Relaxed surfaces of V3CAs (Cmcm)

Miller indices refer to the conventional cell with roughly a = 3.1 Å, b = 9.9 Å, c = 7.6 Å. A slab's termination, or an adsorbate's site, needn't be the most stable one. Unless it was free, the lattice is the bulk crystal's, which may come from another functional.

A (130) slab with As10V10 beyond the crystal's formula (As26C16V58), relaxed in PBEsol:
100
Lattice="6.8044 0 0 0 15.2454 0 0 0 29.3606" pbc="T T F"
As 6.598 1.902 7.697
As 6.333 5.742 9.106
As 6.33 13.317 9.094
V 5.566 0.434 9.443
As 3.497 1.915 9.366
V 5.573 3.375 9.446
As 3.526 9.523 9.361
V 1.057 1.909 9.642
V 5.465 8.088 9.563
V 5.462 10.977 9.554
As 2.473 5.733 10.542
As 2.47 13.322 10.525
V 0.423 4.222 11.146
V 4.851 5.723 11.089
V 4.847 13.332 11.077
V 0.42 14.842 11.13
V 0.426 7.146 11.171
V 0.422 11.902 11.154
C 5.232 0.015 11.333
C 5.236 3.793 11.336
V 3.256 0.367 11.43
V 3.256 3.442 11.449
C 5.233 7.64 11.395
C 5.231 11.415 11.392
V 3.241 7.995 11.499
V 3.241 11.059 11.478
As 1.311 9.524 11.557
V 5.699 1.903 11.676
V 5.713 9.528 11.715
As 1.366 1.908 11.97
V 2.664 13.339 13.048
V 2.679 5.718 13.068
As 0.256 13.339 13.143
As 0.266 5.715 13.157
V 5.053 4.194 13.283
V 5.052 7.234 13.307
V 5.046 11.821 13.305
V 5.05 14.864 13.281
C 3.082 3.854 13.528
C 3.076 7.586 13.53
C 3.067 11.462 13.485
C 3.073 15.211 13.481
V 3.322 1.909 13.727
V 3.316 9.525 13.724
V 1.113 8.043 13.822
V 1.105 11.014 13.809
V 1.093 0.365 13.876
V 1.105 3.444 13.886
As 5.867 1.902 14.092
As 5.9 9.532 14.103
As 5.102 5.713 15.258
As 5.135 13.343 15.268
V 3.084 7.203 15.538
V 3.093 11.802 15.475
V 3.105 14.88 15.485
V 3.093 4.232 15.551
V 0.882 5.72 15.637
V 0.876 13.337 15.634
C 1.122 7.659 15.83
C 1.116 11.391 15.832
C 1.124 0.034 15.879
C 1.13 3.784 15.876
V 5.953 0.382 16.079
V 5.956 3.425 16.056
V 5.95 8.012 16.054
V 5.949 11.051 16.078
As 3.942 1.906 16.218
As 3.932 9.53 16.204
V 1.534 1.906 16.312
V 1.519 9.528 16.293
As 2.832 13.337 17.391
V 5.289 5.717 17.646
V 5.303 13.342 17.685
As 2.887 5.721 17.803
V 0.956 4.186 17.883
V 0.957 7.25 17.861
V 0.942 11.803 17.912
V 0.941 14.878 17.93
C 5.771 3.831 17.969
C 5.769 7.606 17.965
C 5.767 11.452 18.025
C 5.77 15.23 18.028
V 3.777 0.404 18.231
V 3.776 3.343 18.207
V 3.772 8.099 18.19
V 3.775 11.024 18.215
V 6.155 1.914 18.283
V 6.151 9.523 18.272
As 1.728 1.923 18.835
As 1.725 9.512 18.819
V 3.14 13.337 19.719
V 5.54 4.268 19.806
V 5.537 7.158 19.798
V 5.429 11.871 19.914
V 5.436 14.811 19.918
As 0.672 5.722 20
As 0.7 13.33 19.994
As 4.673 1.928 20.267
As 4.669 9.503 20.255
As 4.404 13.343 21.664

A (130) slab with As10V6 beyond the crystal's formula (As26C16V54), relaxed in PBEsol:
96
Lattice="6.8044 0 0 0 15.2454 0 0 0 29.3606" pbc="T T F"
As 5.099 1.974 7.634
As 6.379 13.515 9.096
As 6.495 5.588 9.203
As 3.285 1.952 9.348
V 5.397 0.516 9.539
V 5.355 11.324 9.535
V 5.41 3.413 9.56
As 3.984 9.385 9.633
As 2.507 5.711 10.601
As 2.487 13.33 10.564
V 0.328 7.131 11.123
V 0.401 11.908 11.093
V 4.866 13.379 11.106
V 0.462 4.235 11.221
V 4.914 5.716 11.164
V 0.431 14.799 11.185
C 5.216 7.641 11.28
As 1.269 9.515 11.344
C 5.256 0.053 11.407
C 5.264 3.788 11.447
C 5.222 11.452 11.407
V 3.273 0.378 11.491
V 3.28 3.443 11.529
V 3.246 11.03 11.531
V 3.268 7.989 11.55
V 5.656 9.507 11.616
As 1.35 1.901 11.65
V 5.76 1.918 11.732
As 0.281 5.733 13.105
V 2.717 5.716 13.12
As 0.297 13.328 13.118
V 2.727 13.338 13.1
V 5.077 11.835 13.302
V 5.075 14.872 13.322
V 5.084 4.197 13.376
V 5.086 7.226 13.357
C 3.103 11.432 13.519
C 3.093 15.224 13.529
C 3.1 3.844 13.577
C 3.113 7.599 13.575
V 1.125 0.413 13.825
V 3.357 1.908 13.784
V 1.137 3.398 13.839
V 1.164 8.043 13.768
V 3.465 9.517 13.846
V 1.154 10.993 13.767
As 5.985 9.522 14.021
As 5.924 1.904 14.111
As 5.078 13.342 15.25
As 5.017 5.723 15.34
V 0.733 5.728 15.515
V 3.061 11.847 15.522
V 3.073 14.832 15.535
V 3.044 4.252 15.594
V 3.034 7.203 15.593
V 0.841 13.337 15.576
C 1.105 0.021 15.832
C 1.095 3.813 15.842
C 1.085 7.646 15.786
C 1.098 11.401 15.784
V 5.927 0.374 16.039
V 5.916 8.019 16.004
V 5.918 11.048 15.985
V 5.925 3.411 16.059
As 3.9 1.917 16.243
V 1.48 9.53 16.24
V 1.47 1.908 16.261
As 3.917 9.512 16.256
V 5.242 13.328 17.629
V 5.346 5.739 17.745
As 2.848 13.344 17.71
V 0.952 4.215 17.83
V 0.93 7.257 17.811
V 0.917 11.802 17.832
C 5.738 11.458 17.914
V 0.924 14.867 17.87
C 5.78 3.793 17.953
As 2.929 5.731 18.016
C 5.746 15.193 17.954
C 5.786 7.604 18.08
V 3.736 11.01 18.14
V 3.767 0.446 18.175
V 3.87 8.114 18.237
V 6.088 9.529 18.197
V 6.136 1.866 18.255
V 3.797 3.338 18.267
As 1.71 1.916 18.797
As 1.691 9.534 18.759
As 0.214 5.86 19.728
V 5.647 3.921 19.826
V 5.592 11.832 19.801
V 5.605 14.73 19.821
As 0.913 13.293 20.013
As 4.507 9.657 20.158
As 4.623 1.731 20.264
As 5.903 13.271 21.727

A (130) slab with As12V10 beyond the crystal's formula (As28C16V58), relaxed in PBEsol:
102
Lattice="7.6227 0 0 0 13.6088 0 0 0 29.3606" pbc="T T F"
As 1.906 1.684 7.618
As 1.906 7.119 7.569
As 5.717 0.516 9.129
As 5.717 7.224 9.075
As 1.906 3.488 9.321
V 0.403 7.986 9.417
V 3.408 7.986 9.417
V 0.415 1.417 9.532
V 3.396 1.417 9.532
As 1.906 9.965 9.5
V 1.906 5.99 9.589
As 5.717 4.335 10.525
As 5.717 11.159 10.546
V 5.717 8.771 11.038
V 5.717 1.955 11.163
V 4.264 6.376 11.165
V 7.17 6.376 11.165
V 4.283 13.218 11.163
V 7.151 13.218 11.163
C 3.826 8.375 11.315
C 7.608 8.375 11.315
C 0.035 1.594 11.415
C 3.776 1.594 11.415
V 0.369 3.578 11.441
V 3.442 3.578 11.441
V 1.906 8.076 11.529
V 0.349 10.366 11.488
V 3.462 10.366 11.488
As 1.906 12.284 11.591
V 1.906 1.065 11.728
As 1.906 5.507 11.935
V 5.717 4.149 13.033
V 5.717 10.913 13.091
As 5.717 6.541 13.188
As 5.717 13.345 13.152
V 4.19 1.75 13.341
V 7.244 1.75 13.341
V 4.206 8.553 13.262
V 7.228 8.553 13.262
C 3.851 3.729 13.485
C 7.583 3.729 13.485
C 3.837 10.53 13.529
C 7.597 10.53 13.529
V 1.906 3.492 13.683
V 1.906 10.258 13.757
V 0.42 12.493 13.819
V 3.391 12.493 13.819
V 0.374 5.695 13.889
V 3.437 5.695 13.889
As 1.906 7.714 14.005
As 1.906 0.904 14.125
As 5.717 8.507 15.236
As 5.717 1.697 15.355
V 4.185 3.716 15.471
V 7.249 3.716 15.471
V 4.232 10.527 15.541
V 7.202 10.527 15.541
V 5.717 12.762 15.604
V 5.717 5.919 15.677
C 0.025 12.49 15.832
C 3.786 12.49 15.832
C 0.04 5.682 15.876
C 3.771 5.682 15.876
V 0.379 7.661 16.02
V 3.433 7.661 16.02
V 0.395 0.858 16.099
V 3.416 0.858 16.099
As 1.906 2.87 16.173
As 1.906 9.675 16.208
V 1.906 5.262 16.327
V 1.906 12.106 16.27
As 5.717 3.904 17.426
V 5.717 8.346 17.633
V 5.717 1.335 17.832
As 5.717 10.736 17.77
V 4.18 5.833 17.92
V 7.254 5.833 17.92
C 3.847 7.817 17.945
C 7.587 7.817 17.945
V 4.161 12.654 17.872
V 7.273 12.654 17.872
C 0.015 1.036 18.046
C 3.796 1.036 18.046
V 0.453 3.036 18.196
V 3.359 3.036 18.196
V 1.906 7.456 18.198
V 0.472 9.802 18.198
V 3.339 9.802 18.198
V 1.906 0.64 18.323
As 1.906 5.076 18.835
As 1.906 11.861 18.814
V 5.717 3.421 19.772
V 4.227 7.994 19.829
V 7.207 7.994 19.829
V 4.215 1.425 19.944
V 7.219 1.425 19.944
As 5.717 13.055 19.86
As 5.717 5.923 20.04
As 1.906 8.895 20.232
As 1.906 2.187 20.285
As 5.717 7.727 21.742
As 5.717 2.292 21.792

A (130) slab with As8V2 beyond the crystal's formula (As24C16V50), relaxed in PBEsol:
90
Lattice="7.6227 0 0 0 13.6088 0 0 0 26.8954" pbc="T T F"
As 5.641 2.987 7.889
As 7.042 12.338 7.962
V 0.076 4.16 8.286
As 2.037 5.492 8.41
As 1.927 11.953 8.482
As 5.718 7.027 9.38
As 5.684 0.165 9.485
V 4.231 2.348 9.82
V 7.206 2.269 9.8
V 5.676 4.611 9.837
V 5.769 11.298 9.919
C 3.767 4.24 10.014
C 3.835 10.959 10.046
As 1.909 1.317 10.085
As 1.916 8.144 10.104
V 4.244 9.033 10.065
V 7.207 8.994 10.096
C 7.593 4.224 10.18
C 0.02 10.908 10.191
V 3.423 6.174 10.33
V 1.913 3.778 10.363
V 0.407 6.186 10.35
V 0.411 12.891 10.421
V 3.396 12.912 10.353
V 1.92 10.548 10.498
As 5.707 2.228 11.725
V 5.717 6.653 11.933
As 5.707 9.116 11.914
V 5.728 13.325 12.035
V 4.206 4.297 12.078
V 7.194 4.283 12.072
V 4.192 11.107 12.149
V 7.244 11.068 12.21
C 3.811 6.285 12.34
C 7.621 6.283 12.332
C 0.031 13.061 12.396
C 3.795 13.078 12.36
V 0.421 1.41 12.51
V 3.412 1.418 12.492
V 0.415 8.247 12.526
V 3.395 8.239 12.514
V 1.904 5.876 12.627
As 1.915 3.374 12.77
V 1.921 12.643 12.758
As 1.921 10.18 12.883
As 5.702 4.469 14.012
V 5.702 2.006 14.138
As 5.708 11.274 14.125
V 5.719 8.773 14.268
V 4.228 6.41 14.381
V 7.208 6.402 14.369
V 4.211 13.231 14.404
V 7.202 13.239 14.385
C 3.828 1.571 14.535
C 7.592 1.588 14.499
C 0.002 8.366 14.563
C 3.812 8.364 14.555
V 3.43 3.542 14.746
V 0.378 3.581 14.686
V 0.428 10.366 14.823
V 3.417 10.352 14.817
V 1.894 1.324 14.86
As 1.916 5.533 14.982
V 1.905 7.996 14.962
As 1.916 12.421 15.17
V 5.703 4.101 16.397
V 4.226 1.737 16.542
V 7.211 1.758 16.475
V 7.215 8.463 16.545
V 5.71 10.871 16.532
V 4.2 8.475 16.565
C 7.602 3.741 16.704
C 0.03 10.425 16.716
C 3.787 3.69 16.85
V 3.378 5.616 16.83
V 0.416 5.655 16.799
As 5.706 6.505 16.792
As 5.714 13.332 16.811
C 3.856 10.409 16.882
V 1.854 3.351 16.976
V 1.947 10.038 17.059
V 3.392 12.301 17.076
V 0.417 12.38 17.095
As 1.939 0.875 17.41
As 1.905 7.622 17.515
As 5.696 2.696 18.414
As 5.586 9.157 18.485
V 7.546 10.489 18.609
As 0.581 2.311 18.933
As 1.982 11.662 19.007
